Relaxed structures: amorphous Si71La21B8 oxynitride with 67% N

A learned potential made each cell by melting and quenching, and DFT then relaxed it at 0 K.

A cell of the glass, with its volume free (B3La9N38O19Si29), relaxed in r2SCAN+rVV10:
98
Lattice="10.8053 0 0 0 10.8053 0 0 0 10.8053" pbc="T T T"
N 4.45 3.296 0.231
O 6.992 6.943 0.231
N 6.681 1.379 0.291
N 9.564 0.083 0.408
O 1.728 0.201 0.455
La 8.717 2.471 0.731
N 1.976 4.492 0.719
N 4.523 8.148 0.69
Si 7.569 5.5 0.792
Si 6.109 7.989 1.192
Si 0.248 0.319 1.264
La 9.516 8.205 1.429
Si 6.437 0.191 1.521
O 6.529 4.433 1.531
N 7.054 9.348 1.606
Si 4.985 3.905 1.75
N 0.018 1.895 1.857
O 8.691 5.787 1.928
N 4.809 10.761 2.114
Si 2.233 5.17 2.285
La 2.545 8.882 2.284
N 3.989 5.186 2.366
N 0.314 9.847 2.363
O 6.13 7.044 2.591
O 2.534 1.507 2.817
N 7.357 0.984 2.861
N 1.427 6.507 2.893
Si 4.107 1.17 2.995
N 5.162 2.626 3.004
Si 1.108 2.341 3.052
O 1.686 3.887 3.2
Si 4.941 6.215 3.452
B 6.602 1.942 3.551
O 9.932 7.818 3.629
La 9.556 0.081 3.866
N 4.139 7.575 4.04
La 5.926 9.371 4.139
Si 0.527 7.175 4.233
La 8.264 5.601 4.283
O 4.194 0.52 4.543
N 0.267 2.153 4.481
N 5.727 5.119 4.466
Si 5.238 3.532 4.67
N 6.674 2.509 4.845
O 7.534 7.579 4.929
N 1.667 8.277 4.978
Si 3.185 7.556 5.431
N 3.876 3.038 5.537
N 10.676 6.1 5.468
La 1.692 4.341 5.583
N 7.666 9.983 5.838
Si 3.658 1.407 5.852
Si 0.484 1.607 6.034
B 7.557 2.732 5.993
O 2.075 0.921 6.065
N 10.232 0.285 6.227
O 7.8 4.04 6.243
N 3.075 6.127 6.375
Si 7.742 8.33 6.371
O 3.995 8.678 6.449
Si 8.587 0.211 6.826
O 8.061 1.757 6.814
Si 10.299 6.627 7.049
La 1.224 9.548 6.952
O 4.522 0.804 7.066
N 0.583 2.889 7.133
N 9.378 8.159 7.084
N 6.529 7.591 7.34
Si 5.041 8.228 7.714
N 9.265 5.633 7.925
La 6.81 5.126 8.039
Si 2.654 6.289 7.994
N 1.037 7.087 7.996
B 9.385 8.989 8.246
N 8.707 10.295 8.39
Si 4.259 0.051 8.476
O 5.269 9.603 8.57
Si 0.532 2.608 8.746
N 3.949 7.253 8.722
N 2.667 10.389 8.722
O 6.064 3.134 8.914
N 0.28 0.94 9.108
N 2.391 4.95 9.116
N 10.377 8.936 9.347
Si 9.532 5.136 9.466
O 2.167 2.396 9.6
Si 0.648 7.626 9.614
Si 9.868 10.62 9.616
Si 1.889 0.648 9.719
O 4.492 1.091 9.67
N 10.657 3.8 9.75
Si 5.578 2.205 10.126
Si 3.001 3.769 10.318
N 8.135 4.676 10.262
Si 0.992 5.022 10.282
N 10.631 6.271 10.35
Si 3.534 7.862 10.252
N 1.934 7.934 10.648

A cell of the glass, with its volume free (B4La8N38O19Si29), relaxed in r2SCAN+rVV10:
98
Lattice="10.6839 0 0 0 10.6839 0 0 0 10.6839" pbc="T T T"
Si 7.121 6.436 0.528
N 7.551 4.749 0.624
N 5.424 6.888 0.82
Si 4.82 2.613 0.982
N 3.095 3.172 1.043
N 4.849 0.985 1.208
Si 9.067 8.673 1.202
N 3.813 9.274 1.219
N 9.279 2.73 1.519
O 8.287 10.057 1.53
La 1.398 5.547 1.63
N 8.019 7.337 1.681
Si 8.465 4.103 1.947
Si 4.834 8.094 1.852
Si 3.816 0.127 2.145
O 9.692 5.276 2.089
N 2.184 0.784 2.243
N 10.357 8.027 2.204
N 5.468 3.324 2.442
Si 2.421 2.462 2.468
Si 9.28 6.731 2.713
O 0.946 3.122 2.757
Si 10.112 2.374 2.926
Si 8.566 0.03 2.978
N 10.186 0.636 2.951
O 3.325 5.316 3.024
B 0.745 8.112 3.197
O 7.443 1.2 3.313
Si 1.063 0.182 3.401
N 5.166 8.158 3.434
N 7.718 3.928 3.547
Si 4.412 4.205 3.517
Si 6.577 2.615 3.564
O 1.319 9.277 3.634
N 1.16 6.869 3.801
N 4.092 0.032 3.933
N 3.324 2.805 3.951
O 8.35 9.613 4.132
N 9.124 6.512 4.351
N 9.68 2.797 4.547
Si 4.722 9.295 4.632
Si 4.125 1.527 4.847
B 8.526 3.597 4.756
N 5.199 5.008 4.789
O 1.383 0.836 4.87
La 7.076 7.489 4.875
Si 10.669 6.519 5.003
N 5.765 2.072 5.095
La 3.104 6.237 5.44
O 3.625 8.502 5.595
O 6.017 9.562 5.578
La 7.758 0.458 5.886
O 0.517 5.245 5.868
N 7.837 3.82 6.045
O 0.098 7.846 5.99
La 0.798 2.835 6.054
Si 6.217 4.63 6.106
La 1.984 9.921 6.458
O 9.841 10.288 6.455
N 3.917 1.437 6.629
B 5.348 2.187 6.692
N 6.603 6.184 6.762
Si 10.094 8.84 7.094
N 5.321 3.59 7.183
B 8.43 3.662 7.393
O 6.26 1.364 7.615
N 9.71 3.098 7.692
O 8.765 8.08 7.66
O 2.101 6.13 7.773
O 1.513 1.259 7.904
Si 3.102 1.448 8.218
N 0.642 9 8.202
Si 6.807 5.916 8.388
La 10.364 5.357 8.477
N 7.762 4.423 8.572
Si 4.823 3.863 8.779
N 7.264 9.962 8.83
N 3.294 3.028 8.89
Si 7.002 0.866 9.001
N 5.253 5.546 9.023
Si 8.121 8.579 9.132
O 3.464 0.04 9.157
Si 2.248 6.682 9.278
N 7.421 7.046 9.588
N 3.511 7.872 9.579
La 10.314 1.837 9.838
N 7.906 1.958 9.849
Si 0.428 8.591 9.801
Si 7.272 3.539 10.031
N 0.792 3.882 10.076
N 0.797 6.954 10.104
N 5.575 3.177 10.181
Si 2.458 3.783 10.209
Si 4.433 6.475 10.156
N 9.458 8.827 10.249
Si 3.149 9.444 10.248
N 3.033 5.47 10.314
O 1.525 9.574 10.582

A cell of the glass, with its volume free (B3La9N38O19Si29), relaxed in r2SCAN+rVV10:
98
Lattice="10.8151 0 0 0 10.8151 0 0 0 10.8151" pbc="T T T"
N 2.441 10.454 0.108
N 6.972 7.377 0.224
N 3.553 3.854 0.274
N 2.283 6.105 0.39
Si 6.765 9.114 0.394
La 10.031 5.726 0.508
Si 1.298 0.917 0.553
O 0.926 8.398 0.788
Si 3.89 9.788 0.774
Si 4.797 2.926 0.948
La 5.003 6.134 0.866
N 10.485 0.477 1.075
O 0.71 4.037 1.14
Si 2.285 4.475 1.221
N 3.69 8.204 1.241
Si 2.169 7.521 1.431
N 6.069 3.962 1.538
N 8.711 3.84 1.551
B 7.409 3.902 1.709
N 1.852 1.61 1.968
N 6.702 9.571 2.034
O 9.761 7.351 2.177
O 4.48 2.19 2.412
La 9.142 9.683 2.394
O 4.056 10.587 2.44
La 10.4 2.49 2.798
N 2.855 4.582 2.801
Si 3.17 1.312 2.864
N 1.652 7.068 2.988
Si 5.604 10.006 3.173
Si 10.798 7.307 3.443
O 8.537 0.976 3.573
Si 2.672 5.906 3.824
N 4.394 6.173 4.065
O 10.671 8.821 4.056
N 5.947 0.354 4.416
O 2.915 1.845 4.443
La 4.688 3.687 4.37
N 10.249 6.015 4.413
N 5.251 8.799 4.388
Si 7.393 1.325 4.705
Si 5.283 7.228 4.906
O 0.485 1.043 5.002
N 6.893 2.895 4.964
O 0.689 3.544 5.002
N 2.046 5.802 5.422
Si 1.527 2.157 5.515
Si 0.483 5.143 5.507
O 7.645 5.326 5.506
Si 8.995 6.269 5.606
Si 5.351 10.043 5.64
N 8.389 7.827 5.781
La 10.247 10.018 6.041
O 8.143 0.826 6.111
Si 7.039 3.976 6.239
N 3.814 10.042 6.299
N 5.593 7.112 6.583
La 2.747 7.836 6.626
N 5.425 4.323 6.826
N 10.063 5.388 6.761
N 6.528 9.68 6.759
Si 7.111 8.089 6.857
O 0.409 7.978 6.967
N 2.02 2.375 7.108
B 3.294 10.677 7.401
Si 7.514 0.076 7.468
O 8.119 3.641 7.466
O 1.815 10.554 7.575
Si 5.159 5.788 7.745
N 8.905 10.075 7.986
Si 9.388 4.583 8.101
N 3.497 6.001 8.298
Si 1.961 1.217 8.357
N 3.727 0.732 8.511
N 6.583 0.986 8.514
Si 0.364 7.439 8.467
N 7.456 7.807 8.498
La 3.852 3.355 8.667
O 10.484 3.562 8.764
O 0.841 5.923 8.942
N 1.892 8.093 9.147
Si 8.655 8.863 9.085
N 5.899 5.526 9.261
B 10.582 2.339 9.408
N 8.62 5.367 9.42
O 9.9 7.785 9.371
Si 5.251 0.596 9.486
Si 2.368 6.422 9.488
Si 7.268 6.478 9.558
N 9.407 1.611 9.671
O 0.104 10.058 9.683
N 1.156 1.791 9.765
La 7.455 2.934 9.807
Si 1.385 9.271 10.281
Si 9.67 0.123 10.399
N 5.264 1.982 10.478
N 5.286 9.972 10.543
N 8.361 9.722 10.604

A cell of the glass, with its volume free (B3La9N40O20Si31), relaxed in r2SCAN+rVV10:
103
Lattice="10.9915 0 0 0 10.9915 0 0 0 10.9915" pbc="T T T"
La 10.496 0.185 0.058
N 7.882 2.033 0.065
O 8.534 7.669 0.075
O 1.954 0.417 0.193
O 4.627 5.596 0.184
N 9.075 5.084 0.271
Si 1.7 8.057 0.323
Si 7.669 9.058 0.537
N 0.279 8.845 0.584
N 0.906 4.491 0.678
Si 10.243 4.012 0.863
N 6.133 8.518 0.937
N 2.251 6.599 0.998
La 4.541 10.26 1.103
Si 8.737 6.423 1.218
O 3.303 2.112 1.524
B 1.323 5.563 1.509
Si 3.816 5.941 1.548
Si 7.061 1.819 1.683
O 7.142 6.144 1.655
N 8.853 9.742 1.69
N 6.536 0.222 1.83
Si 2.033 1.02 1.849
N 5.69 3.009 1.825
B 4.201 3.076 1.89
Si 10.256 8.705 1.981
N 0.367 1.235 2.112
Si 6.151 7.423 2.183
N 9.885 7.039 2.279
O 10.014 3.561 2.397
N 3.54 4.393 2.389
N 8.517 1.454 2.668
N 4.683 6.794 2.7
N 2.904 10.894 2.741
Si 7.916 10.822 2.824
Si 10.11 2.017 3.02
N 1.107 5.675 2.989
O 7.051 7.919 3.421
N 0.203 8.817 3.4
Si 2.315 4.654 3.63
Si 0.13 7.023 3.627
O 7.706 4.412 3.673
La 5.694 4.729 3.905
N 4.974 9.603 4.056
Si 3.77 10.771 4.199
N 1.892 3.155 4.279
N 7.748 10.284 4.422
Si 6.549 9.057 4.533
N 10.208 2.154 4.745
N 4.367 1.358 4.768
O 3.065 5.481 4.887
O 10.173 6.472 4.918
Si 0.918 9.274 4.911
Si 3.027 2.305 5.258
La 9.019 4.36 5.287
N 1.185 7.581 5.266
N 2.49 10.115 5.329
Si 0.661 2.63 5.406
La 3.812 7.95 5.373
B 0.117 6.901 5.929
N 6.351 8.117 5.9
N 4.085 3.425 6.041
N 0.083 10.218 6.072
N 1.761 1.607 6.21
Si 5.275 2.173 6.157
Si 3.684 5.002 6.378
La 8.897 10.93 6.422
N 6.793 2.86 6.457
O 0.362 3.91 6.456
Si 1.535 10.951 6.625
N 4.865 6.084 6.748
N 7.583 5.542 6.993
Si 6.419 6.851 6.956
O 4.652 1.188 7.293
N 10.927 6.439 7.255
Si 0.847 5.074 7.528
O 2.486 5.242 7.478
Si 6.95 4.076 7.676
O 3.554 8.643 7.752
O 8.637 8.953 7.912
O 6.221 10.228 7.887
N 1.737 10.788 8.401
Si 5.214 0.362 8.517
N 6.515 7.487 8.639
Si 7.169 9.07 8.607
O 8.305 3.788 8.793
O 5.772 4.358 8.764
La 9.085 6.559 8.788
N 8.932 1.072 8.92
Si 2.928 9.586 8.891
O 0.513 4.7 9.055
La 4.199 6.665 9.115
O 6.133 1.326 9.421
N 3.945 10.912 9.538
Si 2.458 0.954 9.621
N 2.199 2.574 9.566
Si 8.996 2.575 9.704
Si 7.564 0.715 9.908
Si 1.021 3.561 10.147
N 7.501 10 10.121
N 2.806 8.547 10.22
N 10.446 2.829 10.553
La 6.589 4.342 10.912

A cell of the glass, with its volume free (B4La9N39O19Si29), relaxed in r2SCAN+rVV10:
100
Lattice="11.1173 0 0 0 11.1173 0 0 0 11.1173" pbc="T T T"
O 5.291 11.082 0.106
B 8.323 6.135 0.154
N 7.546 9.64 0.246
N 7.691 1.3 0.278
Si 10.081 4.264 0.432
N 8.396 4.745 0.52
N 10.222 2.686 0.914
Si 6.719 11.059 0.853
N 8.769 7.193 0.974
Si 9.214 1.408 1.284
O 10.807 5.448 1.307
N 10.359 0.04 1.432
La 4.204 6.452 1.358
Si 7.634 8.448 1.51
N 4.403 3.73 1.603
La 1.285 9.636 1.608
N 6.079 7.888 1.907
Si 9.863 6.474 2.17
O 2.287 7.419 2.415
N 6.254 11.01 2.454
O 6.303 5.012 2.787
Si 9.478 10.764 2.845
N 8.614 1.155 2.933
N 8.558 9.216 2.887
Si 5.228 3.752 3.013
N 10.803 7.591 3.085
O 8.949 5.588 3.209
Si 6.981 1.032 3.413
O 6.16 2.456 3.444
O 2.639 10.014 3.37
Si 1.309 7.072 3.727
Si 7.464 5.452 3.808
La 5.667 9.166 3.842
Si 9.756 8.644 4.071
O 1.431 5.526 4.15
N 10.398 10.307 4.235
O 4.463 4.042 4.436
O 7.068 6.85 4.519
Si 2.438 9.523 4.933
O 6.782 0.546 4.988
O 7.442 4.379 5.042
N 1.555 8.07 5.091
N 9.285 8.131 5.588
O 3.939 9.351 5.605
Si 11.033 11.107 5.628
O 3.02 2.045 5.784
N 1.591 10.72 5.828
N 0.214 1.701 5.9
La 5.368 2.359 5.88
Si 7.76 7.468 5.907
La 2.379 4.603 5.965
N 6.569 8.624 6.235
Si 1.845 1.179 6.449
Si 7.878 4.547 6.607
O 9.004 3.374 6.692
La 7.906 10.458 6.747
Si 10.568 2.826 6.961
N 10.241 10.613 7.049
N 7.983 6.181 7.083
N 0.407 4.157 7.183
La 0.208 8.222 7.25
O 6.494 4.087 7.396
La 4.79 8.486 7.61
N 4.083 3.278 7.858
N 2.07 1.131 8.201
O 4.598 5.861 8.342
N 1.844 5.981 8.342
N 6.569 1.349 8.398
N 10.406 2.004 8.525
Si 5.251 4.319 8.473
Si 0.314 5.2 8.539
N 10.315 6.462 8.545
N 2.285 9.201 8.486
Si 10.229 0.245 8.589
Si 3.572 1.898 8.639
Si 8.704 6.832 8.552
B 5.789 0.226 8.707
N 8.461 8.459 8.722
N 4.37 0.306 8.772
O 6.343 10.02 8.894
N 8.666 0.026 9.229
Si 1.818 10.697 9.179
B 9.848 3.1 9.32
Si 3.151 5.972 9.379
N 8.421 3.089 9.485
B 2.722 8.411 9.478
Si 7.767 1.47 9.602
Si 7.89 9.655 9.697
N 0.227 10.758 9.652
N 10.755 4.131 9.901
O 7.79 6.053 9.871
N 5.816 4.034 10.103
N 3.462 7.545 10.148
Si 7.476 4.241 10.297
N 3.632 2.144 10.408
Si 3.986 0.438 10.519
N 3.284 4.906 10.628
La 0.924 1.857 10.749
N 2.517 10.813 10.805
Si 4.276 3.638 11.078

A cell of the glass, with its volume free (B3La8N39O18Si30), relaxed in r2SCAN+rVV10:
98
Lattice="10.8522 0 0 0 10.8522 0 0 0 10.8522" pbc="T T T"
N 0.473 10.429 0.141
N 3.196 0.91 0.219
N 8.468 3.534 0.153
O 0.42 7.86 0.404
Si 4.051 10.265 0.602
La 3.833 6.699 0.663
N 2.868 9.033 0.918
N 3.585 4.071 0.967
N 9.891 5.264 0.975
Si 1.791 4.233 1.05
N 7.13 1.382 1.212
Si 0.097 6.548 1.348
N 1.613 5.841 1.523
Si 8.457 4.569 1.638
Si 8.209 7.441 1.614
Si 2.65 1.514 1.775
N 1.445 2.748 1.789
N 7.385 5.927 1.914
N 4.91 10.452 2.052
Si 5.753 1.026 2.299
O 9.804 7.328 2.301
Si 8.27 1.793 2.493
N 7.769 8.842 2.456
La 10.4 9.764 2.476
N 9.85 1.253 2.633
Si 4.151 3.761 2.62
N 4.107 1.996 2.762
N 8.326 3.483 2.925
Si 0.421 2.104 3.038
N 5.741 4.114 2.971
N 4.678 6.679 2.964
Si 6.149 5.796 3.137
N 1.829 0.815 3.229
La 3.492 9.045 3.517
N 6.81 1.491 3.626
B 7.308 9.215 3.621
N 3.175 4.703 3.695
O 1.246 8.846 3.791
Si 6.897 3.238 3.878
B 3.662 6.09 3.929
N 0.369 3.413 4.162
Si 3.099 1.308 4.419
Si 2.032 3.9 4.704
N 6.785 6 4.661
N 7.008 9.64 4.865
N 3.278 6.946 5.013
N 10.038 9.847 5.044
N 4 0.1 5.261
Si 0.683 9.101 5.333
N 2.728 2.559 5.423
N 7.066 3.366 5.546
Si 10.593 4.294 5.567
Si 7.551 4.959 5.774
N 1.312 5.054 5.769
N 9.308 5.389 5.849
Si 8.533 9.628 5.762
O 0.669 7.601 5.989
La 6.199 1.126 6.073
Si 1.983 6.603 6.101
La 5.804 7.502 6.123
O 8.403 8.053 6.259
N 1.605 10.131 6.324
O 10.63 3.172 6.764
Si 3.2 10.444 6.761
N 8.404 0.082 6.86
La 10.718 0.901 6.863
Si 8.791 6.637 6.99
N 7.257 5.824 7.235
N 4.043 9.064 7.47
N 2.492 6.524 7.723
O 3.38 0.652 8.048
O 6.189 10.44 8.067
La 1.459 4.228 8.187
Si 7.754 0.116 8.449
Si 3.025 7.951 8.394
O 9.162 7.258 8.473
O 6.633 8.126 8.687
Si 5.275 9.184 8.823
O 9.854 4.705 8.958
N 7.772 1.612 9.109
N 1.078 1.392 9.155
N 3.367 3.069 9.215
O 1.855 8.763 9.224
O 8.574 9.825 9.303
Si 2.825 1.487 9.375
O 4.298 7.799 9.448
Si 8.187 8.269 9.382
La 7.243 5.429 9.567
O 4.903 5.29 9.897
B 0.668 0.532 10.098
O 5.074 10.012 10.22
Si 4.432 3.774 10.284
O 5.901 3.08 10.47
O 0.846 3.993 10.519
Si 10.017 4.247 10.464
Si 7.337 2.236 10.568
N 8.075 7.513 10.821
Si 1.453 9.042 10.781
